Relaxed structures: Im-3m Na(111) on Cmcm SrSn(010)

3 cells of Na(111) on 4 of SrSn(010), with [11-2] along [100]; the film is strained by +1.4% and −1.0% in the plane and +0.2% along its normal. The learned potential PET-MAD placed the film on the substrate, for up to three pairs of terminations. DFT then relaxed up to 6 Å on each side of the interface, with the rest of the substrate held and the rest of the film rigid, and the same atoms of each slab alone.

The interface (Na30Sn16Sr16), relaxed in r2SCAN+rVV10:
62
Lattice="0 10.1416 0 -8.9991 -5.0708 0 0 0 35.84" pbc="T T F"
Sr -7.873 -2.531 6.916
Sr -7.873 2.539 6.916
Sr -3.373 2.539 6.916
Sr -3.373 7.61 6.916
Sn -5.625 0.001 7.426
Sn -1.125 0.001 7.426
Sn -5.625 5.072 7.426
Sn -1.125 5.072 7.426
Sn -7.873 0.001 9.383
Sn -3.374 0.001 9.383
Sn -7.873 5.072 9.383
Sn -3.374 5.072 9.383
Sr -5.625 -2.534 10.091
Sr -5.625 2.537 10.091
Sr -1.126 2.537 10.091
Sr -1.126 7.607 10.091
Sr -7.872 -0.007 12.83
Sr -3.378 0.002 12.832
Sr -7.871 5.082 12.839
Sr -3.368 5.072 12.832
Sn -5.643 -2.539 13.48
Sn -5.609 2.544 13.465
Sn -1.103 2.532 13.483
Sn -1.133 7.616 13.463
Sn -7.87 2.555 15.345
Sn -7.872 -2.547 15.444
Sn -3.347 2.529 15.373
Sn -3.396 7.601 15.367
Sr -5.668 0.045 16.103
Sr -1.17 -0.041 16.137
Sr -5.573 5.029 16.144
Sr -1.076 5.12 16.102
Na -4.046 -2.247 18.492
Na -7.879 2.791 18.526
Na -2.627 2.813 18.5
Na -7.862 -3.238 18.757
Na -4.962 1.103 19.922
Na -1.749 6.131 19.949
Na -1.545 -0.272 20.476
Na -5.158 4.798 20.472
Na -7.841 -0.482 20.586
Na -4.738 -1.992 21.939
Na -1.937 3.071 21.942
Na -7.839 2.923 22.019
Na -7.833 -3.665 22.949
Na -4.816 1.418 23.322
Na -1.849 6.478 23.334
Na -7.832 -0.26 24.297
Na -1.833 -0.26 24.297
Na -4.833 4.811 24.297
Na -4.832 -1.936 25.544
Na -7.832 3.134 25.544
Na -1.833 3.134 25.544
Na -7.831 -3.614 26.846
Na -4.831 1.457 26.846
Na -1.831 6.528 26.846
Na -7.83 -0.217 27.831
Na -1.83 -0.217 27.831
Na -4.83 4.854 27.831
Na -4.822 -1.88 29.013
Na -7.822 3.191 29.013
Na -1.822 3.191 29.013

The strained slab of Im-3m Na(111) alone (Na30), relaxed in r2SCAN+rVV10:
30
Lattice="0 10.1416 0 -8.9991 -5.0708 0 0 0 24" pbc="T T F"
Na -4.753 -2.038 6.738
Na -7.848 2.984 6.724
Na -1.891 3.077 6.736
Na -7.83 -3.701 7.946
Na -4.851 1.364 8.045
Na -1.805 6.437 8.093
Na -7.822 -0.333 8.892
Na -1.82 -0.296 8.889
Na -4.839 4.765 8.894
Na -4.824 -1.987 10.236
Na -7.829 3.091 10.226
Na -1.83 3.085 10.236
Na -7.828 -3.654 11.506
Na -4.833 1.411 11.547
Na -1.825 6.483 11.568
Na -7.827 -0.259 12.56
Na -1.827 -0.259 12.56
Na -4.827 4.812 12.56
Na -4.826 -1.936 13.806
Na -7.826 3.135 13.806
Na -1.827 3.135 13.806
Na -7.825 -3.613 15.109
Na -4.825 1.458 15.109
Na -1.825 6.528 15.109
Na -7.824 -0.216 16.094
Na -1.824 -0.216 16.094
Na -4.824 4.855 16.094
Na -4.816 -1.88 17.276
Na -7.816 3.191 17.276
Na -1.816 3.191 17.276
